Relaxed structures from a DFT study of randomly placed Si vacancies in OsSi (Pm-3m); 6.1 per 100 lattice sites, or 12% of the Si sites

They can include metastable forms, forms that only their symmetry keeps from distorting, and reference structures, such as a clean host or a free molecule. Many lattices were held, and may come from another functional. Learned potentials proposed many of the starting structures, and made any amorphous part.

A periodic cell (106 Os and 93 Si atoms), relaxed in PBEsol with the lattice free:
199
Lattice="-0.019 -11.6651 5.831 2.9024 -5.8185 -11.6435 14.5741 2.9382 2.9119" pbc="T T T"
Os 8.741 -5.789 -8.765
Os 2.876 -8.761 -8.717
Os 5.798 -8.731 -8.703
Os 2.925 -5.815 -8.697
Os 5.885 -5.78 -8.742
Os 11.649 -5.798 -8.724
Si 7.249 -10.176 -7.369
Si 4.379 -7.264 -7.389
Si 4.422 -10.359 -7.337
Si 7.27 -7.281 -7.29
Si 10.144 -7.272 -7.279
Si 13.088 -7.256 -7.272
Si 4.411 -4.324 -7.28
Si 10.125 -4.296 -7.273
Si 13.093 -4.333 -7.272
Si 16.105 -4.252 -7.272
Si 7.263 -4.359 -7.228
Os 5.811 -11.664 -5.864
Os 2.917 -14.582 -5.783
Os 5.779 -14.557 -5.824
Os 8.707 -11.677 -5.839
Os 2.871 -11.647 -5.806
Os 11.638 -11.597 -5.805
Os 5.839 -8.753 -5.794
Os 8.724 -8.77 -5.829
Os 2.941 -8.735 -5.835
Os 11.623 -8.713 -5.834
Os 14.559 -8.728 -5.799
Os 5.783 -5.865 -5.848
Os 2.897 -5.821 -5.801
Os 8.725 -5.845 -5.84
Os 11.623 -5.783 -5.807
Os 14.541 -5.806 -5.811
Os 2.899 -2.937 -5.806
Os 5.833 -2.897 -5.833
Os 8.724 -2.867 -5.83
Os 11.631 -2.883 -5.825
Os 14.532 -2.906 -5.793
Si 10.108 -13.111 -4.451
Si 16.047 -1.432 -4.476
Si 4.28 -16.1 -4.357
Si 7.251 -15.891 -4.397
Si 4.427 -13.104 -4.432
Si 7.266 -10.336 -4.414
Si 4.377 -10.217 -4.379
Si 13.094 -10.216 -4.358
Si 16.134 -10.21 -4.379
Si 4.363 -7.295 -4.361
Si 10.169 -7.278 -4.363
Si 16.046 -7.258 -4.383
Si 1.457 -4.38 -4.365
Si 4.458 -4.355 -4.358
Si 10.083 -4.327 -4.363
Si 13.082 -4.311 -4.358
Si 16.029 -4.335 -4.369
Si 13.058 -1.38 -4.362
Si 13.069 -13.077 -4.344
Si 10.162 -10.207 -4.289
Si 13.067 -7.281 -4.349
Si 7.272 -7.225 -4.348
Si 10.098 -1.427 -4.269
Os 8.63 -2.893 -2.961
Os 5.787 -14.573 -2.918
Os 8.71 -14.555 -2.903
Os 11.602 -14.55 -2.879
Os 14.498 -14.587 -2.914
Os 2.921 -14.525 -2.884
Os 5.809 -11.655 -2.885
Os 11.638 -11.684 -2.914
Os 2.909 -11.647 -2.908
Os 8.736 -11.64 -2.879
Os 14.552 -11.603 -2.925
Os 5.802 -8.755 -2.903
Os 2.897 -8.746 -2.909
Os 8.671 -8.72 -2.945
Os 11.642 -8.712 -2.923
Os 14.549 -8.73 -2.904
Os 5.781 -5.862 -2.892
Os 2.924 -5.823 -2.902
Os 8.752 -5.833 -2.877
Os 11.633 -5.796 -2.898
Os 14.568 -5.809 -2.912
Os 2.892 -2.917 -2.938
Os 5.796 -2.934 -2.866
Os 11.651 -2.899 -2.935
Os 14.558 -2.877 -2.898
Si 7.254 -13.098 -1.455
Si 16.019 -10.258 -1.454
Si 10.156 -7.347 -1.464
Si 16.039 -7.285 -1.459
Si 7.252 -4.389 -1.496
Si 16.032 -4.351 -1.455
Si 10.137 -4.223 -1.502
Si 4.373 -1.454 -1.485
Si 7.305 -1.453 -1.497
Si 13.004 -1.417 -1.453
Si 4.361 -13.135 -1.416
Si 13.167 -13.08 -1.44
Si 10.154 -13.05 -1.43
Si 4.403 -10.23 -1.429
Si 7.342 -10.19 -1.428
Si 13.002 -10.197 -1.447
Si 1.471 -7.269 -1.424
Si 7.247 -7.267 -1.416
Si 13.099 -7.279 -1.449
Si 1.469 -4.375 -1.427
Si 13.098 -4.345 -1.447
Si 1.472 -10.204 -1.332
Si 4.371 -7.287 -1.335
Si 4.361 -4.344 -1.343
Si 1.459 -1.433 -1.334
Os 2.944 -11.703 0.011
Os 8.722 -11.651 0.022
Os 11.61 -11.671 0.012
Os 5.822 -11.631 0.03
Os 14.518 -11.599 0.034
Os 2.911 -8.754 -0.016
Os 5.866 -8.775 0.003
Os 8.728 -8.71 0.029
Os 11.665 -8.734 0.027
Os 14.592 -8.707 -0.003
Os 2.857 -5.82 0.006
Os 5.857 -5.807 0.006
Os 8.75 -5.813 -0.005
Os 11.63 -5.824 -0.007
Os 14.561 -5.805 -0.001
Os 2.912 -2.879 -0.025
Os 5.853 -2.854 0.003
Os 8.72 -2.924 0.017
Os 11.664 -2.927 0.022
Os 14.567 -2.877 0.005
Os 5.801 -0.001 0.015
Os 8.697 0.034 -0.022
Os 11.677 0.032 0.04
Os 14.597 0.021 -0.017
Os 2.944 0.063 -0.008
Si 7.225 -4.353 1.449
Si 7.304 -1.41 1.428
Si 10.176 -1.415 1.365
Si 10.194 1.512 1.364
Si 13.116 1.487 1.43
Si 4.461 -13.112 1.48
Si 1.445 -13.04 1.48
Si 7.325 -10.322 1.534
Si 10.156 -10.182 1.488
Si 13.092 -10.195 1.492
Si 16.027 -10.178 1.475
Si 4.287 -10.079 1.513
Si 1.488 -7.368 1.507
Si 7.255 -7.314 1.534
Si 10.179 -7.282 1.467
Si 13.074 -7.297 1.464
Si 10.165 -4.364 1.471
Si 13.103 -4.357 1.464
Si 1.523 -4.291 1.46
Si 4.291 -1.518 1.452
Si 13.099 -1.396 1.455
Os 3.035 -5.858 2.786
Os 5.698 -5.848 2.822
Os 2.927 -11.698 2.933
Os 14.573 -11.661 2.945
Os 11.636 -11.605 2.902
Os 14.544 -8.759 2.905
Os 2.912 -8.678 2.935
Os 5.827 -8.728 2.91
Os 8.74 -8.747 2.901
Os 11.654 -8.666 2.938
Os 8.734 -5.801 2.887
Os 11.634 -5.793 2.924
Os 14.539 -5.789 2.887
Os 5.85 -2.878 2.918
Os 8.73 -2.896 2.913
Os 11.638 -2.877 2.917
Os 14.55 -2.901 2.919
Os 14.531 -0.004 2.894
Os 5.816 -11.619 2.953
Os 11.639 0.027 2.95
Os 8.797 -11.658 3.065
Si 1.487 -10.098 4.292
Si 7.182 -4.527 4.332
Si 4.354 -10.203 4.354
Si 13.015 -10.176 4.387
Si 7.287 -10.061 4.37
Si 4.353 -7.323 4.372
Si 10.104 -7.337 4.382
Si 13.21 -7.265 4.401
Si 10.171 -4.367 4.376
Si 13.112 -4.365 4.37
Si 13.124 -1.436 4.383
Os -0.007 -11.655 5.823
Os 5.798 -8.752 5.811
Os 11.639 -5.811 5.804
Os 14.545 -5.826 5.83
Os 14.573 -2.885 5.767
Os 14.569 -8.764 5.856
Os 8.729 -8.713 5.861
Os 11.682 -8.653 5.853
Si 7.28 -10.193 7.259
Si 13.125 -7.295 7.388

A periodic cell (106 Os and 93 Si atoms), relaxed in PBEsol with the lattice free:
199
Lattice="-2.9142 5.8222 -11.6545 2.9099 -11.6395 -5.8237 -14.5729 -2.915 -0.0015" pbc="T T T"
Si -10.151 -7.261 -16.067
Si -4.422 -7.255 -16.06
Si -7.285 -4.327 -16.051
Si -4.401 -4.286 -16.054
Si -13.08 -7.272 -15.971
Si -7.285 -7.335 -16.042
Si -1.49 -4.343 -16.013
Os -11.626 -8.764 -14.615
Os -8.756 -8.697 -14.584
Os -14.574 -5.792 -14.6
Os -11.596 -5.836 -14.575
Os -8.73 -5.81 -14.592
Os -5.824 -5.765 -14.596
Os -0.031 -5.829 -14.597
Os -11.668 -2.949 -14.565
Os -2.958 -5.856 -14.542
Os -2.902 -2.963 -14.545
Os -14.541 -2.92 -14.531
Os -8.698 -2.93 -14.549
Os -5.837 -2.849 -14.542
Si -10.185 -10.173 -13.126
Si -13.095 -10.068 -13.104
Si -10.17 -7.302 -13.073
Si -4.498 -7.302 -13.143
Si -1.471 -7.271 -13.118
Si -13.087 -4.473 -13.1
Si -7.292 -4.446 -13.105
Si -1.402 -4.351 -13.135
Si -10.183 -4.298 -13.117
Si -4.395 -4.295 -13.12
Si -16.046 -1.47 -13.129
Si -1.542 -1.463 -13.118
Si -13.005 -1.37 -13.087
Si -7.36 -1.371 -13.063
Si -4.502 1.384 -13.146
Os -8.708 -8.759 -11.672
Os -11.661 -8.737 -11.674
Os -2.9 -8.729 -11.653
Os 0.002 -8.723 -11.675
Os -11.649 -5.835 -11.687
Os -8.738 -5.829 -11.689
Os -2.937 -5.825 -11.671
Os -14.551 -2.914 -11.685
Os -5.874 -2.925 -11.669
Os -8.768 0.028 -11.683
Os -11.67 0.061 -11.675
Os -14.585 2.93 -11.651
Os -11.63 2.922 -11.709
Os -8.747 2.949 -11.7
Os -2.93 2.924 -11.679
Os -5.79 -8.777 -11.632
Os -14.601 -5.806 -11.633
Os -5.811 -5.836 -11.628
Os -0.037 -5.829 -11.629
Os -11.664 -2.927 -11.627
Os -8.753 -2.917 -11.625
Os -2.93 -2.929 -11.63
Os -14.6 -0.021 -11.632
Os -5.85 0.013 -11.647
Os -2.897 0.03 -11.635
Os -5.829 2.928 -11.621
Si -13.042 -7.28 -10.28
Si -7.345 -7.293 -10.265
Si -4.408 -1.435 -10.313
Si -10.216 -1.325 -10.337
Si -7.397 1.444 -10.311
Si -13.013 1.492 -10.262
Si -13.126 -10.184 -10.193
Si -10.198 -10.05 -10.235
Si -4.385 -7.325 -10.154
Si -1.479 -7.273 -10.191
Si -10.198 -4.508 -10.247
Si -13.082 -4.365 -10.235
Si -4.41 -4.385 -10.218
Si -1.492 -4.351 -10.216
Si -7.303 -4.347 -10.241
Si -16.027 -1.462 -10.235
Si -1.455 -1.462 -10.228
Si -13.088 -1.427 -10.22
Si -7.314 -1.433 -10.214
Si -16.021 1.457 -10.213
Si -4.39 1.46 -10.214
Si -4.404 4.389 -10.216
Si -7.296 -10.183 -10.118
Si -4.383 -10.176 -10.1
Os -5.88 -8.699 -8.752
Os 0.002 -8.686 -8.777
Os -14.572 -2.917 -8.751
Os -11.637 -2.908 -8.752
Os -5.834 -2.892 -8.751
Os -8.725 2.901 -8.78
Os -2.902 2.906 -8.755
Os -11.66 -11.646 -8.736
Os -8.755 -11.641 -8.737
Os -5.824 -11.639 -8.734
Os -11.693 -8.75 -8.704
Os -8.753 -8.723 -8.739
Os -2.913 -8.718 -8.743
Os -11.692 -5.813 -8.726
Os -8.711 -5.817 -8.734
Os -5.825 -5.808 -8.722
Os -2.916 -5.816 -8.736
Os -0.025 -5.788 -8.747
Os -8.767 -2.916 -8.747
Os -2.951 -2.897 -8.731
Os -0.02 -2.912 -8.728
Os -14.574 -0.004 -8.725
Os -11.658 -0.013 -8.715
Os -8.73 -0.016 -8.718
Os -5.817 -0.008 -8.743
Os -2.927 -0.013 -8.738
Os -5.827 2.891 -8.731
Si -10.197 -7.282 -7.366
Si -10.201 1.555 -7.355
Si -10.205 -13.094 -7.275
Si -10.116 -10.172 -7.28
Si 1.32 -10.167 -7.275
Si -7.292 -7.353 -7.266
Si -4.393 -7.383 -7.273
Si -13.141 -7.29 -7.26
Si 1.449 -7.265 -7.283
Si -13.092 -4.381 -7.297
Si -10.189 -4.379 -7.282
Si -7.29 -4.362 -7.29
Si -1.485 -4.353 -7.262
Si -7.308 -1.45 -7.28
Si -1.466 -1.462 -7.268
Si -13.083 -1.448 -7.297
Si -10.194 -1.442 -7.291
Si -7.284 1.437 -7.283
Si -4.377 1.447 -7.278
Si -1.466 1.449 -7.273
Si -1.467 -7.335 -7.206
Si -4.38 -4.386 -7.247
Si -4.382 -1.457 -7.185
Os -2.909 -8.801 -5.884
Os -0.009 -5.791 -5.852
Os -8.769 -11.655 -5.811
Os -11.661 -11.643 -5.846
Os -5.826 -11.631 -5.83
Os -2.938 -11.618 -5.825
Os -0.014 -11.646 -5.793
Os 2.905 -11.626 -5.843
Os -11.677 -8.746 -5.793
Os -8.761 -8.702 -5.807
Os -5.866 -8.725 -5.778
Os -0.009 -8.713 -5.819
Os -11.634 -5.837 -5.821
Os -8.735 -5.816 -5.831
Os -5.842 -5.844 -5.829
Os -2.959 -5.824 -5.837
Os -14.566 -2.916 -5.82
Os -11.646 -2.923 -5.826
Os -8.749 -2.909 -5.815
Os -5.845 -2.937 -5.839
Os -2.897 -2.946 -5.821
Os 0.009 -2.891 -5.793
Os -14.561 -0.008 -5.82
Os -11.647 -0.005 -5.812
Os -8.762 0 -5.823
Os -5.86 0.016 -5.824
Os -2.899 0.02 -5.836
Si -7.283 -10.22 -4.396
Si -10.171 -7.296 -4.365
Si -4.32 -7.346 -4.447
Si 1.362 -7.3 -4.352
Si -7.269 -4.37 -4.351
Si -10.181 -10.188 -4.348
Si -13.126 -7.3 -4.319
Si -1.493 -4.461 -4.337
Si -13.113 -4.372 -4.349
Si -1.594 -1.467 -4.313
Si -13.075 -1.439 -4.336
Si -10.154 -1.433 -4.33
Si -7.172 -1.431 -4.266
Si -4.373 1.396 -4.307
Si -1.462 1.452 -4.349
Si -7.253 -7.268 -4.236
Si -10.167 -4.391 -4.249
Si -4.351 -4.368 -4.243
Os -2.861 -6.014 -2.93
Os -11.682 -5.859 -2.923
Os -8.723 -5.818 -2.925
Os -5.787 -5.82 -2.937
Os 0.012 -5.793 -2.903
Os -14.571 -2.914 -2.911
Os -11.653 -2.895 -2.929
Os -8.704 -2.89 -2.923
Os -5.827 -2.929 -2.894
Os -2.919 -2.942 -2.895
Os -0.026 -2.884 -2.898
Os -5.787 0.045 -2.857
Os -2.925 0.004 -2.895
Si -13.029 -4.368 -1.459
Si -4.388 -1.478 -1.496
Si -7.274 -1.373 -1.46
Si -7.256 -4.406 -1.445
Si -10.17 -1.467 -1.441
Si -1.486 -1.453 -1.448

A periodic cell (106 Os and 93 Si atoms), relaxed in PBEsol with the lattice free:
199
Lattice="-0.0215 -5.8279 11.6441 -8.7451 8.739 5.8366 -11.6578 -8.7523 -2.8947" pbc="T T T"
Si -10.166 -7.327 -1.515
Si -13.159 -7.268 -1.372
Os -5.831 -2.901 -0.083
Os -11.668 -8.74 -0.034
Os -14.578 -5.872 0.032
Os -11.688 -5.843 -0.026
Os -8.78 -5.837 0.03
Os -8.75 -2.954 0.014
Si -4.39 -4.336 1.335
Si -10.32 -7.273 1.424
Si -13.114 -4.452 1.371
Si -10.183 -4.401 1.425
Si -7.252 -4.36 1.446
Si -7.221 -1.466 1.369
Si -16.045 -4.458 1.454
Si -13.141 -1.452 1.49
Si -10.203 -1.485 1.461
Si -4.342 -1.431 1.504
Si -1.522 -1.424 1.559
Si -4.36 1.402 1.57
Os -11.634 -8.755 2.935
Os -8.725 -8.751 2.926
Os -8.738 -5.866 2.929
Os -14.586 -5.802 2.92
Os -11.65 -5.812 2.926
Os -5.82 -5.84 2.919
Os -5.837 -2.957 2.874
Os -17.503 -2.925 2.921
Os -14.6 -2.909 2.93
Os -11.686 -2.926 2.935
Os -8.747 -2.938 2.924
Os -2.96 -2.944 2.9
Os -17.508 -0.029 2.917
Os -14.54 0.006 2.916
Os -11.634 -0.004 2.919
Os -8.727 -0.04 2.944
Os -5.845 -0.048 2.916
Os -5.845 2.941 2.891
Os -8.714 2.873 2.952
Os -2.906 0.035 3.157
Si -13.201 -7.374 4.18
Si -13.123 -10.202 4.298
Si -13.15 -4.416 4.348
Si -10.301 4.416 4.283
Si -10.226 -10.183 4.369
Si -10.239 -7.319 4.362
Si -7.279 -7.286 4.406
Si -16.035 -4.406 4.356
Si -10.21 -4.414 4.358
Si -7.272 -4.388 4.379
Si -13.134 -1.454 4.37
Si -10.19 -1.478 4.373
Si -7.18 -1.509 4.386
Si -18.986 -1.434 4.388
Si -16.069 -1.341 4.36
Si -10.196 1.456 4.37
Si -7.212 1.453 4.354
Si -13.167 1.566 4.369
Si -7.334 4.412 4.356
Si -4.361 -4.324 4.463
Os -2.941 -0.119 5.51
Os -14.593 -8.75 5.729
Os -11.692 -11.631 5.802
Os -8.778 -8.729 5.846
Os -14.583 -5.873 5.843
Os -5.84 -5.889 5.814
Os -11.666 -5.847 5.832
Os -5.836 -2.961 5.847
Os -17.485 -2.923 5.826
Os -14.584 -2.945 5.824
Os -11.666 -2.929 5.84
Os -8.744 -2.921 5.835
Os -2.903 -2.853 5.81
Os -11.666 -0.004 5.818
Os -8.751 -0.002 5.825
Os -8.758 2.927 5.832
Os -5.868 2.93 5.829
Os -8.761 5.836 5.828
Os -11.631 5.889 5.849
Os -11.705 -8.761 5.862
Os -8.737 -5.833 5.858
Os -17.537 -0.02 5.889
Os -14.56 -0.029 5.871
Os -5.85 -0.022 5.854
Os -14.585 2.907 5.855
Os -11.636 2.903 5.857
Si -4.319 1.393 7.089
Si -4.382 -1.534 7.209
Si -16.025 1.469 7.2
Si -10.199 -10.309 7.339
Si -16.033 -7.317 7.3
Si -13.13 -7.311 7.274
Si -10.221 -7.323 7.316
Si -4.288 -7.154 7.283
Si -16.041 -4.39 7.287
Si -13.133 -4.385 7.286
Si -10.188 -4.406 7.305
Si -7.157 -4.406 7.315
Si -1.571 -4.408 7.279
Si -19.033 -1.45 7.276
Si -16.049 -1.453 7.288
Si -10.199 -1.467 7.293
Si -7.263 -1.459 7.276
Si -13.139 -1.447 7.283
Si -7.273 1.435 7.262
Si -13.121 1.471 7.293
Si -10.223 1.479 7.283
Si -10.266 4.43 7.276
Si -7.311 4.37 7.278
Si -13.134 -10.24 7.372
Si -7.252 -7.34 7.44
Os -11.704 -11.698 8.747
Os -14.595 -8.746 8.701
Os -11.639 -8.733 8.745
Os -17.5 -5.841 8.747
Os -8.769 -5.82 8.743
Os -2.929 -5.807 8.716
Os -17.513 -2.925 8.743
Os -14.589 -2.918 8.747
Os -8.751 -2.921 8.743
Os -11.645 -0.005 8.741
Os -8.752 -0.008 8.733
Os -8.778 2.895 8.747
Os -5.845 2.905 8.73
Os -8.736 5.802 8.725
Os -8.786 -11.642 8.791
Os -8.745 -8.772 8.752
Os -5.825 -5.887 8.765
Os -14.584 -5.841 8.764
Os -11.69 -5.835 8.753
Os -20.396 -2.948 8.778
Os -11.667 -2.909 8.751
Os -5.852 -2.909 8.791
Os -2.901 -2.866 8.766
Os -14.565 -0.005 8.814
Os -5.814 0.001 8.766
Os -11.677 2.912 8.764
Os -5.629 -8.566 9.116
Si -4.341 -4.437 10.118
Si -7.302 -10.265 10.191
Si -10.336 -10.235 10.226
Si -13.131 -7.392 10.208
Si -16.07 -7.284 10.234
Si -10.125 -7.297 10.215
Si -7.279 -4.456 10.22
Si -16.053 -4.374 10.225
Si -13.113 -4.361 10.232
Si -10.198 -4.38 10.211
Si -1.411 -4.369 10.177
Si -16.062 -1.469 10.248
Si -7.289 -1.463 10.21
Si -4.382 -1.478 10.198
Si -7.329 1.429 10.226
Si -7.318 4.351 10.205
Si -10.219 4.461 10.2
Si -18.988 -4.357 10.297
Si -10.207 -1.455 10.311
Si -13.098 -1.431 10.263
Si -13.082 1.436 10.251
Si -10.242 1.472 10.333
Os -11.679 -5.851 11.644
Os -0.086 -5.858 11.634
Os -17.496 -5.847 11.641
Os -8.709 -2.956 11.64
Os -2.959 -2.964 11.628
Os -8.728 -0.013 11.642
Os -11.664 2.961 11.631
Os -14.617 -8.732 11.673
Os -11.673 -8.723 11.695
Os -14.589 -5.808 11.665
Os -8.785 -5.826 11.71
Os -5.789 -5.794 11.657
Os -2.917 -5.799 11.707
Os -17.471 -2.899 11.661
Os -14.575 -2.907 11.658
Os -11.676 -2.949 11.656
Os -5.82 -2.905 11.678
Os -11.709 -0.006 11.686
Os -5.827 -0.007 11.687
Os -8.748 2.95 11.654
Os -14.613 -0.022 11.783
Si -16.046 -7.295 13.107
Si -13.136 -4.363 13.13
Si -7.245 -4.433 13.117
Si -10.206 -4.3 13.13
Si -7.375 -1.468 13.133
Si -4.276 -1.499 13.123
Si -7.404 1.468 13.126
Si -16.124 -4.341 13.23
Si -13.104 -1.498 13.193
Si -16.034 -1.442 13.194
Os -14.602 -2.881 14.551
Os -11.669 -2.936 14.578
Os -11.905 0.012 14.635
Os -8.787 0.023 14.59
Os -5.862 -0.007 14.562
Os -8.765 2.944 14.575
Si -10.327 1.471 15.912
Si -7.338 1.539 16.009
